Relaxed structures from a DFT study of interstitial H near the interface of amorphous Al2O3 on amorphous In3GaZn2O8

They can include metastable forms and reference structures, such as a clean host or a free molecule. Learned potentials proposed many of the starting structures, and made any amorphous part.

A periodic cell (Al52Ga10HIn30O158Zn20, charge +1), relaxed in r2SCAN:
271
Lattice="11 0 0 0 11 0 0 0 26.1985" pbc="T T T"
O 7.537 9.471 0.245
O 0.327 10.059 0.198
In 8.228 3.515 0.406
In 2.551 3.752 0.644
O 5.53 7.156 0.604
Zn 6.927 0.236 0.804
Zn 3.588 0.343 0.767
O 9.213 5.182 1.008
Ga 5.727 5.272 1.047
In 3.458 7.454 1.103
In 9.387 9.094 1.092
O 5.975 3.191 1.153
O 1.306 7.723 1.152
O 3.851 5.218 1.421
In 0.086 6.016 1.423
Zn 0.045 2.422 1.625
O 9.177 2.237 1.715
O 3.269 9.677 1.733
O 3.297 2.039 1.907
Zn 1.333 9.704 1.952
O 1.03 3.988 2.264
O 5.861 0.113 2.433
O 9.449 7.48 2.422
O 0.867 0.791 2.561
O 8.863 10.51 2.585
Zn 8.456 5.719 2.723
In 5.336 2.121 2.805
O 6.52 5.64 2.76
O 3.943 7.269 3.16
Zn 4.144 5.196 3.421
Ga 10.337 0.091 3.516
Ga 2.351 1.532 3.463
Zn 8.882 2.725 3.543
O 0.583 6.513 3.625
O 0.254 9.436 3.634
In 4.299 9.462 3.557
O 7.167 1.97 3.949
O 9.45 4.506 4.022
Ga 10.204 7.732 4.132
O 4.719 3.529 4.222
O 6.163 8.931 4.218
In 7.282 10.7 4.157
O 3.586 0.388 4.272
In 0.66 4.441 4.323
Zn 2.329 7.126 4.298
O 10.039 1.492 4.622
In 6.434 6.897 4.586
O 2.671 5.293 4.83
O 1.782 2.579 4.869
O 8.554 7.131 5.034
O 2.98 8.724 5.222
Zn 1.204 9.48 5.367
In 6.346 2.88 5.646
O 8.853 10.152 5.596
O 6.866 4.994 5.693
O 10.867 8.098 5.909
Zn 4.349 0.498 6.048
O 6.396 0.501 6.018
In 8.975 5.007 6.069
In 3.183 3.866 6.16
O 0.122 4.835 6.325
O 5.195 6.95 6.299
In 9.14 1.032 6.493
Zn 1.2 1.571 6.486
O 4.551 2.367 6.628
O 8.161 2.963 6.787
O 1.254 10.65 6.848
In 8.895 8.415 6.876
Zn 0.419 6.569 7.066
In 3.913 8.28 7.13
Zn 5.883 5.479 7.328
O 10.646 1.907 7.514
O 4.327 10.324 7.633
O 2.144 2.834 7.707
O 9.387 6.435 7.67
O 1.819 7.769 7.863
O 7.19 8.759 8.044
In 6.455 10.778 8.043
O 4.201 4.711 8.087
Ga 0.95 9.475 8.198
O 8.38 0.574 8.448
In 4.009 2.553 8.706
O 10.201 9.153 8.777
In 7.81 2.791 8.891
O 6.866 4.83 8.938
O 5.965 1.732 8.952
In 0.388 3.009 9.032
Zn 8.665 5.626 9.264
O 4.378 8.061 9.264
O 9.509 3.893 9.75
Zn 2.337 7.534 9.802
O 1.819 9.683 9.829
In 3.953 10.144 9.875
O 3.242 1.117 10.038
In 4.877 5.199 10.048
In 6.573 8.191 9.966
O 6.072 10.236 10.246
In 9.256 0.13 10.265
Ga 10.185 8.067 10.321
O 10.846 1.409 10.439
O 1.802 3.662 10.384
O 8.532 7.213 10.444
O 0.573 6.924 10.586
Zn 1.466 0.44 10.663
O 4.63 3.266 10.745
O 7.99 1.771 10.932
Zn 5.995 1.701 10.959
O 3.23 6.29 11.039
O 6.034 6.492 11.181
O 9.898 9.515 11.541
Ga 3.009 2.687 11.565
In 1.454 5.269 11.691
In 9.354 3.071 11.874
O 3.699 9.499 11.998
Zn 7.886 6.366 12.153
O 2.09 1.242 12.349
In 4.481 7.456 12.313
O 10.814 4.375 12.633
O 7.959 4.522 12.648
O 5.245 1.24 12.671
O 6.225 8.585 12.661
Zn 5.485 10.357 12.735
O 2.798 4.048 12.828
O 10 1.493 13.287
Ga 9.92 8.891 13.301
O 8.669 7.537 13.527
Ga 0.817 1.378 13.618
In 2.404 9.403 13.608
O 0.597 8.182 13.716
O 3.344 7.504 14.007
Ga 5.819 2.013 14.213
O 5.576 3.872 14.217
Al 7.388 4.177 14.271
Al 0.052 4.208 14.359
Zn 3.722 4.43 14.379
O 7.626 2.407 14.499
O 1.204 10.831 14.541
In 7.109 8.548 14.558
O 6.319 10.49 14.641
O 0.913 2.756 14.801
O 1.23 5.43 14.784
O 9.396 9.91 14.787
Al 0.75 7.074 15.087
In 9.111 1.097 15.201
O 9.517 4.424 15.243
O 7.246 5.626 15.375
O 3.085 9.421 15.686
Al 3.651 7.674 15.842
O 5.186 1.562 15.939
O 3.942 5.796 15.882
O 10.167 7.237 15.909
O 5.595 7.663 15.88
Al 8.918 5.944 16.011
Al 1.786 10.493 16.224
Al 6.113 0.067 16.276
O 2.943 3.509 16.273
Al 9.708 8.966 16.291
Al 5.684 5.828 16.366
O 1.882 7.131 16.433
Al 2.204 5.208 16.524
Al 1.2 2.586 16.587
O 8.031 8.456 16.609
O 10.349 2.001 16.734
O 7.805 0.371 16.77
O 2.048 1.077 16.881
O 0.249 9.702 16.937
Al 4.458 2.859 16.961
O 0.565 4.273 17.093
O 5.651 4.175 17.21
Al 9.724 3.593 17.306
O 5.47 9.844 17.366
Al 6.474 8.256 17.466
O 8.823 5.181 17.614
O 7.978 2.877 17.776
H 1.311 7.632 17.754
O 6.543 6.402 17.937
O 3.973 7.743 17.884
Al 7.188 4.434 18.098
Al 7.883 1.222 18.318
O 2.499 5.275 18.339
O 2.572 10.21 18.259
Al 4.098 9.412 18.367
O 4.16 2.014 18.464
Al 2.51 1.111 18.728
Al 0.825 9.66 18.666
O 1.393 2.562 18.754
O 1.347 7.885 18.767
Al 2.861 6.855 18.9
Al 1.042 4.381 19.014
O 6.437 0.608 19.155
O 10.133 3.48 19.152
O 6.776 8.55 19.224
O 9.291 0.858 19.341
O 10.216 9.071 19.33
O 10.959 5.771 19.392
O 0.76 0.227 19.536
Al 10.832 1.86 19.5
Al 7.117 6.807 19.666
O 7.406 4.738 19.854
Al 9.351 5.009 19.892
Al 10.506 7.391 19.92
Al 5.04 1.553 19.974
O 8.821 6.803 20.044
O 4.503 9.37 20.153
Al 6.349 10.005 20.282
Al 9.453 10.355 20.269
O 3.298 0.889 20.422
O 3.344 6.818 20.56
O 5.839 6.4 20.844
O 1.772 4.345 20.866
O 5.861 2.841 20.973
O 7.942 10.193 21.059
O 0.402 1.915 21.241
Al 6.075 4.645 21.311
Al 4.787 7.788 21.323
O 5.533 0.371 21.378
Al 0.927 0.206 21.457
O 0.163 7.431 21.546
O 2.021 9.795 21.477
Al 3.75 10.484 21.487
O 9.78 4.653 21.59
Al 2.877 5.506 21.648
O 10.379 10.428 21.736
O 6.135 8.786 21.976
Al 1.325 3.11 22.058
O 4.301 4.588 22.192
Al 6.466 1.685 22.307
Al 1.663 8.16 22.392
Al 0.066 5.75 22.497
O 3.576 8.297 22.59
O 8.13 2.298 22.678
Al 7.515 9.582 22.661
O 7.13 4.866 22.81
O 1.834 6.312 22.815
Al 8.77 4.104 22.947
O 2.714 2.435 22.992
O 0.581 4.051 23.307
O 3.932 10.92 23.29
O 0.998 0.411 23.403
Al 10.413 10.013 23.431
Al 4.097 3.414 23.509
O 8.942 8.912 23.471
O 6.978 0.09 23.554
O 5.54 2.396 23.682
O 9.772 5.912 23.729
O 0.694 8.799 23.846
Al 2.613 0.884 23.877
O 4.952 6.438 24.049
Al 6.499 5.763 24.227
Al 4.094 7.906 24.219
Al 8.525 1.534 24.259
Al 5.367 10.801 24.348
Al 9.196 7.386 24.418
O 9.808 0.339 24.559
O 9.299 3.372 24.583
O 7.5 7.115 24.836
O 5.335 9.097 24.82
Al 0.034 3.848 24.953
O 3.966 3.391 25.293
O 2.764 8.04 25.345
Al 0.496 0.605 25.373
O 2.312 0.63 25.552
O 7.429 1.787 25.646
Al 5.651 2.592 25.588
O 6.544 4.6 25.565
Al 0.97 8.397 25.619
O 5.153 0.766 25.827
O 10.215 7.763 25.8
Al 6.505 8.214 25.828
O 0.411 2.33 25.854
O 0.985 4.951 25.954

A periodic cell (Al52Ga10HIn30O158Zn20, net moment 1 μB), relaxed in r2SCAN:
271
Lattice="11 0 0 0 11 0 0 0 26.1985" pbc="T T T"
O 7.543 9.477 0.233
O 0.334 10.064 0.187
In 8.225 3.526 0.406
In 2.552 3.751 0.638
O 5.528 7.158 0.585
Zn 6.953 0.245 0.812
Zn 3.596 0.347 0.766
O 9.215 5.195 0.989
Ga 5.725 5.274 1.039
O 5.976 3.193 1.145
In 3.458 7.458 1.095
O 1.308 7.728 1.141
In 9.394 9.102 1.085
O 3.85 5.221 1.407
In 0.091 6.016 1.42
Zn 0.044 2.423 1.623
O 9.175 2.247 1.708
O 3.269 9.679 1.722
O 3.291 2.043 1.896
Zn 1.333 9.714 1.949
O 1.027 3.992 2.254
O 5.861 0.121 2.418
O 9.445 7.487 2.409
O 0.861 0.793 2.557
O 8.857 10.528 2.563
O 6.521 5.641 2.741
Zn 8.456 5.728 2.71
In 5.33 2.125 2.801
O 3.94 7.269 3.15
Zn 4.14 5.202 3.416
Ga 10.325 0.095 3.52
Ga 2.347 1.536 3.458
Zn 8.876 2.733 3.539
O 0.577 6.514 3.609
O 0.242 9.439 3.618
In 4.294 9.466 3.552
O 7.162 1.978 3.943
O 9.444 4.516 4.008
Ga 10.197 7.732 4.122
In 7.274 10.708 4.15
O 4.713 3.536 4.212
O 6.164 8.934 4.197
O 3.594 0.4 4.257
In 0.652 4.443 4.318
Zn 2.323 7.13 4.292
O 10.037 1.506 4.617
In 6.426 6.9 4.575
O 2.659 5.296 4.816
O 1.778 2.583 4.862
O 8.548 7.135 5.02
O 2.974 8.732 5.203
Zn 1.194 9.482 5.353
In 6.337 2.886 5.642
O 8.86 10.163 5.57
O 6.853 5 5.684
O 10.865 8.097 5.893
Zn 4.339 0.506 6.044
O 6.391 0.511 6.013
In 8.963 5.016 6.059
In 3.174 3.881 6.16
O 0.109 4.832 6.323
O 5.182 6.959 6.285
In 9.121 1.042 6.486
Zn 1.198 1.568 6.477
O 4.538 2.373 6.624
O 8.159 2.977 6.783
O 1.283 10.648 6.833
In 8.89 8.428 6.863
Zn 0.405 6.571 7.067
In 3.898 8.288 7.12
Zn 5.872 5.494 7.32
O 10.649 1.85 7.53
O 4.317 10.336 7.636
O 2.124 2.847 7.699
O 9.373 6.446 7.658
O 1.808 7.774 7.855
O 7.174 8.783 8.02
In 6.437 10.796 8.047
O 4.188 4.714 8.078
Ga 0.937 9.483 8.184
O 8.354 0.602 8.448
In 3.987 2.56 8.702
O 10.186 9.155 8.751
In 7.788 2.808 8.889
O 6.851 4.845 8.934
O 5.939 1.738 8.966
In 0.363 3.018 9.014
Zn 8.656 5.639 9.256
O 4.36 8.062 9.253
O 9.501 3.911 9.75
Zn 2.325 7.542 9.792
O 1.795 9.698 9.822
In 6.553 8.18 9.926
In 3.927 10.155 9.866
O 3.208 1.135 10.044
In 4.863 5.215 10.036
In 9.217 0.15 10.273
Ga 10.17 8.079 10.301
O 6.046 10.218 10.291
O 1.779 3.655 10.378
O 8.518 7.221 10.442
O 10.805 1.446 10.469
O 0.557 6.927 10.565
Zn 1.419 0.45 10.653
O 4.606 3.285 10.753
O 7.965 1.808 10.946
Zn 5.979 1.772 10.977
O 3.214 6.293 11.038
O 6.019 6.5 11.19
O 9.899 9.526 11.533
Ga 2.981 2.678 11.555
In 1.434 5.27 11.658
In 9.361 3.087 11.872
O 3.688 9.484 11.983
Zn 7.864 6.38 12.151
In 4.461 7.451 12.318
O 2.073 1.221 12.353
Zn 5.523 10.348 12.623
O 5.235 1.222 12.671
O 10.806 4.406 12.662
O 7.944 4.53 12.663
O 6.198 8.568 12.719
O 2.757 4.04 12.825
O 10 1.513 13.316
Ga 9.908 8.901 13.281
O 8.666 7.54 13.531
Ga 0.814 1.363 13.633
In 2.413 9.43 13.6
O 0.597 8.185 13.662
O 3.324 7.513 14.027
Ga 5.82 1.939 14.232
O 5.528 3.815 14.227
Al 7.309 4.159 14.248
Al 0.083 4.194 14.374
Zn 3.693 4.392 14.377
O 7.612 2.408 14.513
In 7.129 8.591 14.568
O 1.21 10.824 14.567
O 6.353 10.541 14.65
O 0.947 2.746 14.811
O 1.269 5.424 14.818
O 9.41 9.904 14.795
Al 0.71 7.054 14.986
In 9.103 1.098 15.212
O 9.577 4.41 15.297
O 7.236 5.585 15.383
O 3.118 9.432 15.683
Al 3.722 7.71 15.83
O 3.917 5.821 15.9
O 10.174 7.222 15.876
O 5.617 7.658 15.894
O 5.198 1.544 15.977
Al 8.915 5.927 15.998
Al 1.817 10.488 16.248
Al 6.134 0.058 16.306
O 2.973 3.499 16.276
Al 9.734 8.956 16.296
Al 5.675 5.826 16.39
O 1.826 7.188 16.387
Al 2.226 5.16 16.542
Al 1.2 2.567 16.6
O 8.056 8.445 16.608
O 10.36 1.995 16.742
O 7.828 0.361 16.795
O 2.069 1.079 16.883
O 0.292 9.657 16.931
Al 4.478 2.85 16.978
O 0.598 4.261 17.095
O 5.651 4.181 17.23
H 1.448 7.636 17.175
Al 9.738 3.605 17.287
O 5.487 9.816 17.374
Al 6.516 8.25 17.482
O 8.833 5.191 17.614
O 7.982 2.882 17.766
O 6.55 6.41 17.948
O 3.885 7.748 17.86
Al 7.205 4.441 18.104
O 2.585 10.214 18.239
Al 7.892 1.233 18.332
O 2.486 5.323 18.33
Al 4.098 9.399 18.367
O 4.161 2.02 18.482
Al 2.514 1.096 18.736
Al 0.833 9.622 18.688
O 1.405 2.557 18.752
Al 2.761 6.915 18.947
Al 1.067 4.373 19.018
O 1.315 7.934 18.984
O 6.437 0.608 19.149
O 10.142 3.481 19.137
O 6.802 8.55 19.235
O 10.165 9.095 19.289
O 9.293 0.875 19.358
O 0.001 5.749 19.409
O 0.774 0.223 19.526
Al 10.838 1.861 19.494
Al 7.169 6.81 19.68
O 7.432 4.744 19.857
Al 9.387 5.027 19.887
Al 10.619 7.419 19.873
Al 5.043 1.548 19.983
O 8.883 6.812 20.006
O 4.511 9.361 20.146
Al 6.353 10.003 20.289
Al 9.447 10.355 20.264
O 3.304 0.875 20.427
O 3.401 6.785 20.557
O 1.813 4.323 20.857
O 5.891 6.404 20.862
O 5.881 2.837 20.969
O 7.941 10.217 21.068
O 0.41 1.918 21.233
Al 6.099 4.643 21.309
Al 4.807 7.772 21.323
Al 0.931 0.208 21.448
O 5.537 0.369 21.378
O 2.024 9.805 21.493
Al 3.753 10.464 21.494
O 9.793 4.654 21.587
Al 2.902 5.495 21.644
O 0.143 7.437 21.567
O 10.384 10.428 21.727
O 6.143 8.793 21.972
Al 1.334 3.111 22.055
O 4.325 4.579 22.192
Al 6.482 1.678 22.308
Al 1.659 8.163 22.381
Al 0.065 5.765 22.488
O 3.585 8.31 22.574
O 8.142 2.298 22.676
Al 7.52 9.589 22.663
O 7.145 4.862 22.812
O 1.846 6.311 22.793
Al 8.785 4.108 22.945
O 2.722 2.432 22.987
O 0.591 4.056 23.301
O 3.939 10.921 23.292
O 0.998 0.42 23.401
Al 10.419 10.017 23.424
Al 4.109 3.405 23.504
O 8.947 8.916 23.468
O 6.981 0.093 23.552
O 5.55 2.388 23.678
O 9.774 5.908 23.729
O 0.702 8.806 23.841
Al 2.617 0.882 23.871
O 4.963 6.453 24.016
Al 6.503 5.768 24.218
Al 4.099 7.917 24.206
Al 8.541 1.548 24.261
Al 5.373 10.809 24.349
Al 9.201 7.388 24.412
O 9.812 0.342 24.555
O 9.309 3.373 24.579
O 7.504 7.12 24.827
O 5.341 9.103 24.812
Al 0.042 3.853 24.948
O 3.972 3.393 25.284
O 2.769 8.041 25.331
Al 0.503 0.61 25.367
O 2.318 0.634 25.547
O 7.437 1.793 25.642
Al 5.655 2.591 25.586
O 6.541 4.605 25.554
Al 0.975 8.402 25.613
O 5.158 0.772 25.824
O 0.417 2.335 25.848
O 10.219 7.771 25.79
Al 6.51 8.22 25.821
O 0.992 4.957 25.944

A periodic cell (Al52Ga10HIn30O158Zn20, net moment 1 μB), relaxed in r2SCAN:
271
Lattice="11 0 0 0 11 0 0 0 26.1985" pbc="T T T"
O 7.542 9.488 0.237
O 0.342 10.076 0.197
In 8.22 3.539 0.425
O 5.522 7.169 0.602
In 2.554 3.745 0.653
Zn 3.618 0.339 0.785
Zn 6.968 0.262 0.815
O 9.224 5.201 0.997
Ga 5.721 5.283 1.05
O 5.978 3.204 1.148
In 3.451 7.458 1.108
In 9.393 9.108 1.089
O 1.302 7.738 1.154
O 3.847 5.222 1.417
In 0.096 6.022 1.444
Zn 0.041 2.418 1.636
O 9.172 2.245 1.707
O 3.273 9.672 1.734
O 3.293 2.039 1.909
Zn 1.337 9.724 1.959
O 1.031 3.979 2.27
O 5.852 0.123 2.406
O 9.447 7.494 2.413
O 0.861 0.786 2.557
O 8.852 10.533 2.556
O 6.526 5.64 2.745
Zn 8.458 5.736 2.719
In 5.333 2.126 2.793
O 3.922 7.257 3.166
Zn 4.12 5.193 3.426
Ga 10.321 0.087 3.514
Ga 2.341 1.534 3.466
Zn 8.867 2.731 3.539
O 0.57 6.505 3.62
O 0.241 9.436 3.632
In 4.275 9.448 3.576
O 7.16 1.968 3.938
O 9.437 4.51 4.011
Ga 10.195 7.731 4.127
In 7.256 10.696 4.134
O 4.707 3.527 4.202
O 6.156 8.914 4.18
O 3.554 0.371 4.271
In 0.643 4.427 4.327
Zn 2.31 7.118 4.312
O 10.048 1.507 4.6
In 6.415 6.885 4.582
O 2.65 5.284 4.834
O 1.773 2.574 4.876
O 8.544 7.122 5.016
O 2.954 8.718 5.224
Zn 1.182 9.485 5.374
O 8.848 10.151 5.548
In 6.309 2.88 5.625
O 6.842 4.994 5.691
O 10.857 8.088 5.906
O 6.335 0.476 5.972
Zn 4.301 0.504 6.053
In 8.953 4.994 6.065
In 3.143 3.88 6.195
O 0.102 4.823 6.322
O 5.165 6.94 6.291
In 9.137 1.032 6.454
Zn 1.183 1.555 6.484
O 4.52 2.375 6.625
O 8.134 2.946 6.742
In 8.883 8.406 6.842
O 1.248 10.634 6.871
Zn 0.387 6.551 7.082
In 3.879 8.259 7.133
Zn 5.85 5.472 7.329
O 10.627 1.897 7.505
O 4.296 10.31 7.644
O 2.119 2.801 7.717
O 9.359 6.428 7.665
O 1.797 7.743 7.869
O 7.167 8.749 7.989
In 6.427 10.755 7.989
O 4.167 4.708 8.108
Ga 0.946 9.45 8.216
O 8.347 0.547 8.377
In 3.975 2.551 8.718
In 7.763 2.745 8.836
O 10.188 9.15 8.804
O 5.918 1.674 8.915
O 6.838 4.806 8.928
In 0.366 2.965 9.062
Zn 8.654 5.576 9.258
O 4.361 8.031 9.269
O 9.45 3.816 9.69
Zn 2.32 7.466 9.801
O 1.836 9.645 9.845
In 6.573 8.136 9.891
In 3.965 10.113 9.871
O 3.256 1.094 10.106
In 4.891 5.176 10.076
In 9.252 0.013 10.164
Ga 10.186 8.009 10.331
O 6.08 10.176 10.296
O 10.821 1.322 10.4
O 1.896 3.557 10.356
O 8.523 7.17 10.435
O 0.555 6.829 10.534
Zn 1.441 0.403 10.637
O 4.684 3.227 10.74
Zn 5.972 1.641 10.926
O 7.939 1.632 10.871
O 3.229 6.258 11.08
O 6.021 6.514 11.194
O 9.858 9.456 11.535
Ga 3.078 2.574 11.567
In 1.464 5.153 11.668
In 9.204 2.938 11.813
O 3.774 9.547 12.036
Zn 7.887 6.416 12.178
In 4.457 7.504 12.293
O 2.082 1.095 12.412
O 10.88 3.89 12.368
O 7.949 4.532 12.575
O 5.271 1.223 12.699
Zn 5.648 10.343 12.675
O 2.876 3.909 12.841
O 6.235 8.516 12.779
O 9.951 1.396 13.286
Ga 10.005 8.921 13.314
In 2.461 9.978 13.541
Ga 0.747 1.556 13.585
O 8.79 7.516 13.612
O 0.803 8.56 13.565
O 0.909 5.757 13.711
O 3.3 7.477 14.013
Al 10.954 4.342 14.051
Ga 5.901 2.044 14.202
O 5.664 3.898 14.232
Al 7.513 4.24 14.257
Al 1.575 7.183 14.32
Zn 3.81 4.37 14.367
O 7.696 2.45 14.51
In 7.197 8.567 14.597
O 6.436 10.535 14.649
O 1.191 0.126 14.702
O 0.903 3.007 14.706
O 9.451 9.889 14.833
O 9.465 4.617 14.935
In 9.125 1.063 15.199
O 7.252 5.721 15.337
O 3.015 9.454 15.611
O 5.237 1.581 15.936
O 4.006 5.83 15.913
Al 8.952 6.006 15.92
Al 3.682 7.727 15.878
O 5.6 7.724 15.92
O 1.789 6.864 16.059
O 10.239 7.277 16.149
O 3.011 3.562 16.242
Al 6.162 0.088 16.284
H 0.202 7.035 16.314
Al 1.799 10.59 16.315
Al 1.185 2.68 16.444
Al 5.741 5.875 16.366
Al 9.774 9.024 16.377
O 10.369 2.101 16.65
O 8.078 8.474 16.616
Al 2.358 5.226 16.674
O 7.85 0.381 16.814
O 2.044 1.224 16.926
Al 4.527 2.885 16.953
O 0.277 9.792 16.991
O 0.647 4.332 17.058
O 5.713 4.207 17.199
Al 9.746 3.58 17.413
O 5.474 9.867 17.363
O 8.848 5.151 17.477
Al 6.527 8.3 17.478
O 8.008 2.885 17.836
O 3.767 7.83 17.817
O 6.581 6.447 17.944
Al 7.239 4.466 18.094
O 2.578 10.31 18.201
Al 7.902 1.236 18.363
O 2.518 5.376 18.424
Al 4.078 9.466 18.359
O 4.195 2.093 18.471
Al 2.525 1.209 18.744
Al 0.822 9.681 18.718
O 1.416 2.633 18.897
Al 2.688 7.017 18.965
Al 1.085 4.423 19.076
O 6.44 0.625 19.157
O 10.158 3.527 19.191
O 1.298 8.043 19.153
O 6.791 8.586 19.233
O 10.129 9.144 19.292
O 9.316 0.927 19.387
O 10.997 5.801 19.415
O 0.778 0.262 19.598
Al 10.869 1.906 19.589
Al 7.175 6.846 19.678
O 7.47 4.792 19.846
Al 10.626 7.481 19.908
Al 5.064 1.593 19.98
Al 9.401 5.081 19.958
O 8.887 6.855 20.025
O 4.499 9.405 20.135
Al 6.352 10.034 20.297
Al 9.457 10.401 20.291
O 3.338 0.93 20.409
O 3.406 6.834 20.552
O 1.791 4.392 20.914
O 5.897 6.436 20.86
O 5.909 2.876 20.969
O 7.942 10.255 21.076
O 0.393 1.953 21.326
Al 6.106 4.679 21.318
Al 4.801 7.81 21.313
O 5.545 0.409 21.385
Al 0.923 0.241 21.516
O 2.045 9.866 21.544
Al 3.765 10.53 21.495
O 9.816 4.679 21.628
O 0.126 7.464 21.616
Al 2.915 5.554 21.659
O 10.381 10.446 21.768
O 6.141 8.831 21.955
Al 1.343 3.157 22.1
O 4.331 4.611 22.191
Al 6.493 1.711 22.32
Al 1.666 8.206 22.401
Al 0.085 5.799 22.534
O 3.595 8.327 22.586
O 8.153 2.329 22.695
Al 7.516 9.617 22.666
O 7.153 4.896 22.82
O 1.862 6.361 22.821
O 2.735 2.46 23.002
Al 8.796 4.148 22.983
O 0.612 4.102 23.349
O 3.953 10.957 23.3
O 1.008 0.454 23.448
Al 4.117 3.443 23.514
O 8.929 8.925 23.481
Al 10.397 10.019 23.46
O 6.98 0.114 23.558
O 5.561 2.431 23.682
O 9.762 5.917 23.756
Al 2.637 0.914 23.901
O 0.702 8.836 23.862
O 4.952 6.454 24.041
Al 6.498 5.782 24.233
Al 4.094 7.923 24.217
Al 8.556 1.576 24.276
Al 9.186 7.4 24.429
Al 5.379 10.818 24.359
O 9.811 0.355 24.577
O 9.321 3.388 24.604
O 7.494 7.132 24.846
O 5.34 9.112 24.816
Al 0.048 3.871 24.985
O 3.975 3.408 25.293
O 2.768 8.054 25.345
Al 0.52 0.621 25.376
O 2.338 0.65 25.574
O 7.44 1.809 25.647
Al 5.659 2.607 25.588
O 6.545 4.617 25.563
Al 0.976 8.418 25.628
O 5.164 0.788 25.826
O 10.217 7.79 25.793
Al 6.501 8.234 25.839
O 0.433 2.347 25.864
O 1.001 4.974 25.976
